Relaxed crystal structures

Sc4Sb3S (Cmmm), relaxed in r2SCAN:
{"group": "Cmmm", "cell": {"a": 8.125, "b": 11.456, "c": 4.045}, "sites": [["Sc", "4g", 0.2369, 0, 0], ["Sc", "4j", 0, 0.2415, 0.5], ["Sb", "2c", 0.5, 0, 0.5], ["Sb", "4e", 0.25, 0.25, 0], ["S", "2d", 0, 0, 0.5]]}

YSc2Sb (Cmcm), relaxed in r2SCAN:
{"group": "Cmcm", "cell": {"a": 4.329, "b": 21.406, "c": 4.426}, "sites": [["Y", "4c", 0, 0.1934, 0.25], ["Sc", "4c", 0, 0.5576, 0.25], ["Sc", "4c", 0, 0.9447, 0.25], ["Sb", "4c", 0, 0.3408, 0.25]]}

Sc6CoSb2 (P-62m), relaxed in r2SCAN:
{"group": "P-62m", "cell": {"a": 7.664, "c": 3.879}, "sites": [["Sc", "3f", 0.3934, 0, 0], ["Sc", "3g", 0.7649, 0, 0.5], ["Co", "1a", 0, 0, 0], ["Sb", "2d", "1/3", "2/3", 0.5]]}
